Relaxed structures: Fm-3m Ag(111) on Cmce BaSiN2(010)

12 cells of Ag(111) on 2 of BaSiN2(010), with [10-1] along [100]; the film is strained by +1.0% and −3.0% in the plane and +1.0% along its normal. The learned potential PET-MAD placed the film on the substrate, for up to three pairs of terminations. DFT then relaxed up to 6 Å on each side of the interface, with the rest of the substrate held and the rest of the film rigid, and the same atoms of each slab alone.

The interface (Ag60Ba32N64Si32), relaxed in r2SCAN+rVV10:
188
Lattice="5.5994 0 0 0 15.1482 0 0 0 48" pbc="T T F"
Ba 2.805 0.371 7.203
Ba 0.004 3.434 7.197
Ba 2.805 7.945 7.203
Ba 0.004 11.008 7.197
N 0 0.67 7.911
N 2.801 3.132 7.913
N 0 8.244 7.911
N 2.801 10.707 7.913
N 1.401 5.685 7.999
N 4.201 5.689 7.995
N 1.401 13.259 7.999
N 4.201 13.263 7.995
Si 2.802 4.818 8.477
Si 0.002 6.558 8.477
Si 2.802 12.392 8.477
Si 0.002 14.132 8.477
Si 0.003 1.087 9.637
Si 2.803 2.716 9.639
Si 0.003 8.661 9.637
Si 2.803 10.29 9.639
N 1.403 1.901 10.201
N 4.201 1.9 10.202
N 2.803 4.391 10.21
N 0.002 6.987 10.208
N 1.403 9.476 10.201
N 4.201 9.474 10.202
N 2.803 11.966 10.21
N 0.002 14.561 10.208
Ba 0.001 4.317 10.933
Ba 2.803 7.06 10.93
Ba 0.001 11.891 10.933
Ba 2.803 14.634 10.93
Ba 0 0.492 12.88
Ba 2.8 3.295 12.88
Ba 0 8.066 12.88
Ba 2.8 10.869 12.88
N 2.8 0.611 13.595
N 0 3.176 13.595
N 1.4 5.681 13.645
N 4.2 5.681 13.645
N 2.8 8.185 13.595
N 0 10.75 13.595
N 1.4 13.255 13.645
N 4.2 13.255 13.645
Si 0 4.85 14.19
Si 2.8 6.511 14.19
Si 0 12.424 14.19
Si 2.8 14.085 14.19
Si 2.8 1.063 15.31
Si 0 2.724 15.31
Si 2.8 8.637 15.31
Si 0 10.298 15.31
N 1.4 1.894 15.855
N 4.2 1.894 15.855
N 0 4.398 15.905
N 2.8 6.963 15.905
N 1.4 9.468 15.855
N 4.2 9.468 15.855
N 0 11.972 15.905
N 2.8 14.537 15.905
Ba 2.8 4.279 16.621
Ba 0 7.082 16.621
Ba 2.8 11.853 16.621
Ba 0 14.656 16.621
Ba 2.8 0.492 18.565
Ba 0 3.295 18.565
Ba 2.8 8.066 18.565
Ba 0 10.869 18.565
N 0 0.611 19.281
N 2.8 3.176 19.281
N 1.4 5.681 19.33
N 4.2 5.681 19.33
N 0 8.185 19.281
N 2.8 10.75 19.281
N 1.4 13.255 19.33
N 4.2 13.255 19.33
Si 2.8 4.85 19.875
Si 0 6.511 19.875
Si 2.8 12.424 19.875
Si 0 14.085 19.875
Si 0 1.063 20.996
Si 2.8 2.724 20.996
Si 0 8.637 20.996
Si 2.8 10.298 20.996
N 1.4 1.894 21.541
N 4.2 1.894 21.541
N 1.4 9.468 21.541
N 4.2 9.468 21.541
N 2.8 4.398 21.59
N 0 6.963 21.59
N 2.8 11.972 21.59
N 0 14.537 21.59
Ba 0 4.279 22.306
Ba 2.8 7.082 22.306
Ba 0 11.853 22.306
Ba 2.8 14.656 22.306
Ba 5.599 0.522 24.272
Ba 2.799 3.255 24.27
Ba 0.001 8.098 24.273
Ba 2.8 10.828 24.272
N 2.798 0.57 24.944
N 5.597 3.205 24.944
N 4.199 5.678 24.947
N 1.399 13.246 24.947
N 1.4 5.677 24.951
N 2.801 8.15 24.955
N 0.001 10.774 24.955
N 4.2 13.246 24.952
Si 5.598 4.878 25.534
Si 2.8 6.476 25.537
Si 0.001 12.448 25.538
Si 2.798 14.045 25.533
Si 2.795 1.005 26.687
Si 5.594 2.77 26.687
Si 2.803 8.581 26.7
Si 0.003 10.341 26.7
N 1.392 1.884 27.101
N 4.192 1.891 27.102
N 1.404 9.464 27.12
N 4.204 9.459 27.12
N 5.597 4.442 27.241
N 2.802 6.906 27.248
N 0.002 12.017 27.248
N 2.797 14.481 27.241
Ba 2.794 4.153 28.045
Ba 5.594 14.769 28.045
Ba 0.003 7.191 28.052
Ba 2.802 11.731 28.052
Ag 0.205 1.873 31.221
Ag 3.005 1.872 31.217
Ag 2.994 6.913 31.19
Ag 1.591 9.448 31.206
Ag 4.392 9.447 31.207
Ag 0.194 11.973 31.19
Ag 1.595 4.403 31.312
Ag 4.405 4.402 31.273
Ag 1.605 14.488 31.272
Ag 4.394 14.489 31.31
Ag 0.197 6.921 31.365
Ag 2.995 11.976 31.365
Ag 1.599 0.992 33.626
Ag 4.402 0.996 33.635
Ag 3 3.502 33.643
Ag 0.195 8.58 33.645
Ag 2.996 8.559 33.604
Ag 1.59 11.076 33.643
Ag 4.404 11.078 33.645
Ag 0.202 13.597 33.641
Ag 0.197 3.509 33.651
Ag 1.604 6.042 33.666
Ag 4.387 6.036 33.657
Ag 2.998 13.623 33.68
Ag 0.198 0.104 36.011
Ag 2.998 0.104 36.011
Ag 1.598 2.629 36.011
Ag 4.398 2.629 36.011
Ag 0.198 5.153 36.011
Ag 2.998 5.153 36.011
Ag 1.598 7.678 36.011
Ag 4.398 7.678 36.011
Ag 0.198 10.203 36.011
Ag 2.998 10.203 36.011
Ag 1.598 12.727 36.011
Ag 4.398 12.727 36.011
Ag 0.199 1.745 38.376
Ag 2.999 1.745 38.376
Ag 1.599 4.27 38.376
Ag 4.399 4.27 38.376
Ag 0.199 6.794 38.376
Ag 2.999 6.794 38.376
Ag 1.599 9.319 38.376
Ag 4.399 9.319 38.376
Ag 0.199 11.844 38.376
Ag 2.999 11.844 38.376
Ag 1.599 14.368 38.376
Ag 4.399 14.368 38.376
Ag 1.599 0.868 40.765
Ag 4.398 0.868 40.765
Ag 0.199 3.393 40.765
Ag 2.998 3.393 40.765
Ag 1.599 5.917 40.765
Ag 4.398 5.917 40.765
Ag 0.199 8.442 40.765
Ag 2.998 8.442 40.765
Ag 1.599 10.967 40.765
Ag 4.398 10.967 40.765
Ag 0.199 13.491 40.765
Ag 2.998 13.491 40.765

The strained slab of Fm-3m Ag(111) alone (Ag60), relaxed in r2SCAN+rVV10:
60
Lattice="5.5994 0 0 0 15.1482 0 0 0 23.04" pbc="T T F"
Ag 0.194 1.866 6.767
Ag 2.993 1.866 6.768
Ag 1.593 4.391 6.767
Ag 4.393 4.391 6.767
Ag 0.193 6.915 6.768
Ag 2.993 6.915 6.767
Ag 1.593 9.44 6.767
Ag 4.393 9.44 6.766
Ag 0.193 11.964 6.767
Ag 2.993 11.964 6.767
Ag 1.593 14.489 6.767
Ag 4.393 14.489 6.768
Ag 1.598 0.983 9.153
Ag 4.397 0.983 9.154
Ag 0.197 3.508 9.154
Ag 2.997 3.508 9.154
Ag 1.597 6.032 9.154
Ag 4.396 6.032 9.154
Ag 0.197 8.557 9.153
Ag 2.997 8.557 9.153
Ag 1.597 11.082 9.154
Ag 4.397 11.081 9.154
Ag 0.198 13.606 9.153
Ag 2.997 13.606 9.153
Ag 0.199 0.095 11.521
Ag 2.998 0.095 11.521
Ag 1.599 2.62 11.521
Ag 4.398 2.62 11.521
Ag 0.199 5.145 11.521
Ag 2.998 5.145 11.521
Ag 1.599 7.669 11.521
Ag 4.398 7.669 11.521
Ag 0.199 10.194 11.521
Ag 2.998 10.194 11.521
Ag 1.599 12.719 11.521
Ag 4.398 12.719 11.521
Ag 0.199 1.736 13.885
Ag 2.999 1.736 13.885
Ag 1.599 4.261 13.885
Ag 4.399 4.261 13.885
Ag 0.199 6.786 13.885
Ag 2.999 6.786 13.885
Ag 1.599 9.31 13.885
Ag 4.399 9.31 13.885
Ag 0.199 11.835 13.885
Ag 2.999 11.835 13.885
Ag 1.599 14.36 13.885
Ag 4.399 14.36 13.885
Ag 1.599 0.859 16.274
Ag 4.399 0.859 16.274
Ag 0.199 3.384 16.274
Ag 2.999 3.384 16.274
Ag 1.599 5.909 16.274
Ag 4.399 5.909 16.274
Ag 0.199 8.433 16.274
Ag 2.999 8.433 16.274
Ag 1.599 10.958 16.274
Ag 4.399 10.958 16.274
Ag 0.199 13.483 16.274
Ag 2.999 13.483 16.274
